Relaxed point defects in Hf4GaN2 (Cmcm)

Each is one defect in a periodic cell, named by the atoms that it adds and removes. Nearby atoms may have rearranged, and its site needn't be the most stable one. Unless it was free, the lattice is the bulk crystal's, which may come from another functional.

One Hf vacancy (Ga10Hf39N20), relaxed in r2SCAN:
69
Lattice="-8.3343 -5.5204 0 16.6686 0 0 0 0 11.3671" pbc="T T T"
Hf -1.669 -5.509 0.024
Hf 1.669 -5.509 0.024
N -1.676 -1.458 0.697
N 1.676 -1.458 0.697
N 5.003 -1.472 0.693
N 8.334 -1.475 0.693
N 11.665 -1.472 0.693
Hf -3.348 -2.884 1.213
Hf 0 -2.883 1.213
Hf 3.348 -2.884 1.213
Hf 6.663 -2.9 1.229
Hf 10.006 -2.9 1.229
Ga -1.675 -4.314 2.839
Ga 1.675 -4.314 2.839
Hf 1.67 -0.87 2.844
Hf 8.334 -0.856 2.816
Hf 14.998 -0.87 2.844
Ga -5.024 -4.306 2.889
Ga 5.024 -4.306 2.889
Ga 8.334 -4.305 2.89
Hf 5.014 -0.883 2.862
Hf 11.654 -0.883 2.862
Hf -3.345 -2.891 4.474
Hf 0 -2.872 4.456
Hf 3.345 -2.891 4.474
Hf 6.752 -2.883 4.607
Hf 9.917 -2.883 4.607
N -1.67 -1.463 4.992
N 1.67 -1.463 4.992
N 5.038 -1.489 5.021
N 11.63 -1.489 5.021
N 8.334 -1.423 4.962
Hf -1.63 -5.508 5.652
Hf 1.63 -5.508 5.652
Hf 8.334 -5.463 5.725
Hf 3.376 -0.03 5.672
Hf 13.292 -0.03 5.672
N -3.305 -4.074 6.402
N 3.305 -4.074 6.402
N 6.539 -4.115 6.363
N 10.129 -4.115 6.363
N 0 -4.042 6.389
Hf 4.94 -2.651 6.922
Hf 11.729 -2.651 6.922
Hf -1.655 -2.633 6.896
Hf 1.655 -2.633 6.896
Ga 6.884 -1.352 8.336
Ga 9.784 -1.352 8.336
Hf -3.258 -4.725 8.54
Hf 3.258 -4.725 8.54
Hf -6.687 -4.575 8.465
Hf 6.687 -4.575 8.465
Ga 0 -1.155 8.524
Ga 3.304 -1.155 8.518
Ga 13.365 -1.155 8.518
Hf 0 -4.636 8.554
Hf -1.671 -2.617 10.15
Hf 1.671 -2.617 10.15
Hf 5.025 -2.591 10.1
Hf 11.644 -2.591 10.1
Hf 8.334 -2.636 10.201
N -3.345 -4.035 10.656
N 0 -4.046 10.675
N 3.345 -4.035 10.656
N 6.653 -4.035 10.678
N 10.015 -4.035 10.678
Hf -5.003 -5.505 11.358
Hf 5.003 -5.505 11.358
Hf 8.334 -5.513 11.353

One Ga vacancy (Ga9Hf40N20), relaxed in r2SCAN:
69
Lattice="-8.3343 -5.5204 0 16.6686 0 0 0 0 11.3671" pbc="T T T"
Hf 6.668 -0.009 0.021
Hf 10.001 -0.009 0.021
N 5.016 -1.497 0.715
N 8.334 -1.478 0.71
N 11.652 -1.497 0.715
N -1.661 -1.439 0.702
N 1.661 -1.439 0.702
Hf -3.301 -2.864 1.238
Hf 0 -2.856 1.229
Hf 3.301 -2.864 1.238
Hf 6.733 -2.956 1.28
Hf 9.936 -2.956 1.28
Ga -4.995 -4.312 2.842
Ga -1.665 -4.339 2.842
Ga 1.665 -4.339 2.842
Ga 4.995 -4.312 2.842
Hf 5 -0.883 2.842
Hf 8.334 -0.856 2.842
Hf 11.669 -0.883 2.842
Hf 1.549 -0.7 2.842
Hf 15.12 -0.7 2.842
Hf 6.733 -2.956 4.404
Hf 9.936 -2.956 4.404
Hf -3.301 -2.864 4.446
Hf 3.301 -2.864 4.446
Hf 0 -2.856 4.455
N 5.016 -1.497 4.968
N 8.334 -1.478 4.974
N 11.652 -1.497 4.968
N -1.661 -1.439 4.981
N 1.661 -1.439 4.981
Hf -5.012 -5.515 5.686
Hf 5.012 -5.515 5.686
Hf 6.668 -0.009 5.663
Hf 10.001 -0.009 5.663
Hf 0 -0.022 5.762
N 0 -4.057 6.373
N -3.334 -4.045 6.366
N 3.334 -4.045 6.366
N 6.662 -4.044 6.377
N 10.007 -4.044 6.377
Hf -1.667 -2.634 6.897
Hf 1.667 -2.634 6.897
Hf 5.005 -2.627 6.874
Hf 8.334 -2.629 6.885
Hf 11.663 -2.627 6.874
Hf 0 -4.658 8.525
Hf -6.653 -4.639 8.525
Hf -3.342 -4.645 8.525
Hf 3.342 -4.645 8.525
Hf 6.653 -4.639 8.525
Ga 0 -1.19 8.525
Ga 3.343 -1.203 8.525
Ga 6.662 -1.204 8.525
Ga 10.006 -1.204 8.525
Ga 13.325 -1.203 8.525
Hf -1.667 -2.634 10.154
Hf 1.667 -2.634 10.154
Hf 5.005 -2.627 10.177
Hf 8.334 -2.629 10.165
Hf 11.663 -2.627 10.177
N 0 -4.057 10.678
N -3.334 -4.045 10.685
N 3.334 -4.045 10.685
N 6.662 -4.044 10.673
N 10.007 -4.044 10.673
Hf 0 -0.022 11.289
Hf -5.012 -5.515 11.365
Hf 5.012 -5.515 11.365

One N vacancy (Ga10Hf40N19), relaxed in r2SCAN:
69
Lattice="-8.3343 -5.5204 0 16.6686 0 0 0 0 11.3671" pbc="T T T"
Hf -5.002 -5.517 0
Hf 5.002 -5.517 0
N -1.658 -1.46 0.701
N 1.658 -1.46 0.701
N 4.939 -1.471 0.694
N 11.73 -1.471 0.694
Hf -3.302 -2.894 1.231
Hf 0 -2.9 1.215
Hf 3.302 -2.894 1.231
Hf 6.558 -2.94 1.217
Hf 10.111 -2.94 1.217
Ga -1.631 -4.354 2.841
Ga 1.631 -4.354 2.841
Ga 8.334 -4.264 2.803
Hf 8.334 -0.971 2.776
Hf 5.024 -0.884 2.834
Hf 11.644 -0.884 2.834
Ga -4.96 -4.346 2.851
Ga 4.96 -4.346 2.851
Hf 1.652 -0.844 2.852
Hf 15.017 -0.844 2.852
Hf -3.322 -2.892 4.466
Hf 0 -2.883 4.463
Hf 3.322 -2.892 4.466
Hf 6.655 -2.919 4.475
Hf 10.014 -2.919 4.475
N -1.666 -1.464 4.994
N 1.666 -1.464 4.994
N 4.994 -1.477 4.98
N 8.334 -1.499 4.972
N 11.675 -1.477 4.98
Hf 0 -0.003 5.716
Hf 3.337 -0.004 5.693
Hf 6.677 -0.013 5.651
Hf 9.992 -0.013 5.651
Hf 13.331 -0.004 5.693
N -3.323 -4.051 6.38
N 0 -4.061 6.379
N 3.323 -4.051 6.38
N 6.669 -4.041 6.393
N 10 -4.041 6.393
Hf -1.658 -2.637 6.904
Hf 1.658 -2.637 6.904
Hf 4.994 -2.622 6.904
Hf 8.334 -2.609 6.917
Hf 11.675 -2.622 6.904
Hf 0 -4.667 8.539
Hf -6.676 -4.624 8.543
Hf -3.34 -4.648 8.521
Hf 3.34 -4.648 8.521
Hf 6.676 -4.624 8.543
Ga 0 -1.177 8.512
Ga 3.318 -1.185 8.52
Ga 6.663 -1.191 8.534
Ga 10.006 -1.191 8.534
Ga 13.351 -1.185 8.52
Hf -1.654 -2.62 10.144
Hf 1.654 -2.62 10.144
Hf 4.989 -2.604 10.151
Hf 8.334 -2.594 10.223
Hf 11.68 -2.604 10.151
N 0 -4.057 10.673
N 6.652 -4.058 10.671
N 10.017 -4.058 10.671
N -3.325 -4.04 10.666
N 3.325 -4.04 10.666
Hf -1.731 -5.489 11.36
Hf 1.731 -5.489 11.36
Hf 8.334 -5.5 11.366
